Relaxed structures from a DFT study of the reaction C6H6N* + H* → aniline at a full inhibitor layer of aniline (bound by aniline + OH* → C6H6N* + H2O; 2.7 per nm²) on amorphous TiO2 with 4.1 OH per nm²

They can include metastable forms and reference structures, such as a clean host or a free molecule. Learned potentials proposed many of the starting structures, and made any amorphous part.

A slab (C18H19N3O71Ti36), relaxed in r2SCAN+rVV10 with the first 47 atoms held:
147
Lattice="13 0 0 -6.5 11.2583 0 0 0 30" pbc="T T F"
O 7.145 3.862 6
O -3.152 5.491 6.403
O 4.19 3.112 6.476
O 3.922 0.177 6.751
Ti 8.773 4.061 6.781
O -2.293 8.465 6.923
O 9.6 2.466 7.042
Ti 5.65 3.967 7.07
Ti -2.344 6.75 7.475
Ti 3.905 1.723 7.724
O 5.365 5.664 7.66
Ti -2.189 10.043 7.885
O -0.652 6.258 7.987
Ti 9.406 1.253 8.396
O 8.118 4.448 8.43
O 4.618 8.38 8.356
O 4.009 11.092 8.418
O 5.609 2.754 8.466
O 7.615 0.843 8.588
O 2.293 1.978 8.579
O -0.467 9.516 8.633
O -3.709 9.711 8.83
Ti 5.281 6.845 9.042
O 4.681 0.531 9.054
O -3.212 6.684 9.059
O 7.301 7.459 9.077
O 1.489 4.777 9.332
O 6.505 10.214 9.357
Ti 4.756 9.804 9.48
Ti 6.247 1.338 9.596
Ti 8.244 5.801 9.605
Ti 0.101 5.889 9.558
Ti -5.105 9.102 9.731
O 9.809 2.031 9.945
O 3.756 6.204 9.909
Ti 1.299 1.832 10.098
Ti 0.307 9.35 10.187
O 2.165 9.78 10.227
O -0.526 1.768 10.281
O 6.402 5.481 10.282
O 0.693 7.411 10.531
Ti 2.87 4.807 10.566
O -1.097 5.112 10.661
O 4.293 3.589 10.766
O 5.373 8.192 10.752
O -0.17 11.157 10.923
O 1.778 0.325 10.963
O 6.799 2.56 11.114
Ti 10.991 1.454 11.212
O 8.924 5.08 11.171
O -1.398 8.983 11.245
O 1.809 3.086 11.33
O 4.389 10.753 11.283
Ti 5.808 4.237 11.442
O -4.383 8.762 11.423
Ti -2.442 4.989 11.868
Ti 2.65 10.209 11.978
O 1.949 5.516 12.094
O 8.75 0.766 12.158
O 10.725 3.1 12.16
Ti 1.573 7.313 12.214
O 4.659 5.589 12.321
O 3.142 8.122 12.256
Ti -2.82 8.602 12.321
Ti 5.075 7.489 12.358
O 0.931 9.352 12.487
O -2.422 6.789 12.589
Ti -0.765 10.519 12.601
Ti 2.106 0.053 12.733
O -2.714 10.613 12.735
Ti 7.451 1.89 12.781
O 6.79 6.945 13.039
O 11.898 1.21 13.132
Ti 1.829 3.38 13.201
O 6.212 3.884 13.342
O 6.07 0.853 13.365
O 5.437 8.918 13.51
O 2.079 1.628 13.57
O -5.633 10.316 13.605
Ti -1.509 3.028 13.916
O 0.222 3.719 13.942
O -2.215 4.802 13.852
O 0.571 6.821 13.853
O -1.236 9.092 13.881
O 3.436 10.356 13.903
Ti 5.347 10.789 13.897
O 8.435 2.907 13.988
H 0.381 5.868 13.957
Ti 4.675 4.982 14.148
O -3.826 8.176 14.082
Ti 7.254 8.323 14.084
O 3.179 3.994 14.24
Ti -2.952 6.493 14.487
O 4.127 6.717 14.518
O 8.087 0.514 14.993
Ti 7.41 4.276 15.011
Ti -0.312 8.109 14.984
O 8.573 5.672 15.116
H 0.7 1.866 15.419
O 10.706 2.404 15.403
Ti 2.496 10.206 15.548
O 5.827 4.966 15.594
Ti 8.946 1.919 15.729
O -1.632 7.029 15.655
O 6.596 7.977 15.743
O 1.039 9.066 15.677
N 5.658 10.986 15.745
Ti 4.827 7.537 16.01
H 5.207 10.154 16.143
O 3.814 9.008 16.242
C 0.611 1.544 16.444
O 7.85 3.18 16.423
H 2.085 6.785 16.495
C -0.146 0.403 16.73
N 9.421 0.389 17.115
H 1.837 3.118 17.213
H 6.825 1.009 17.376
H 10.369 0.314 17.476
C 1.263 2.229 17.454
H -0.089 6.205 17.531
C 2.047 6.392 17.506
N 4.459 6.535 17.613
C 7.14 0.169 17.983
C 1.986 11.037 17.997
C 0.833 6.067 18.088
H 5.25 6.075 18.051
C 6.3 11.204 18.059
C 3.253 6.205 18.204
H 5.757 10.29 18.284
C -0.292 10.735 18.741
H -1.33 11.044 18.715
C 1.185 1.786 18.772
H 3.411 9.645 18.814
C 2.376 9.966 18.815
C 0.459 0.636 19.065
C 0.781 5.545 19.378
C 3.19 5.666 19.499
C 0.098 9.655 19.526
H 1.691 2.332 19.558
C 1.437 9.284 19.571
H -0.17 5.283 19.825
H 0.407 0.27 20.084
C 1.969 5.345 20.073
H 4.112 5.508 20.051
H -0.636 9.107 20.104
H 1.749 8.436 20.17
H 1.946 4.934 21.076
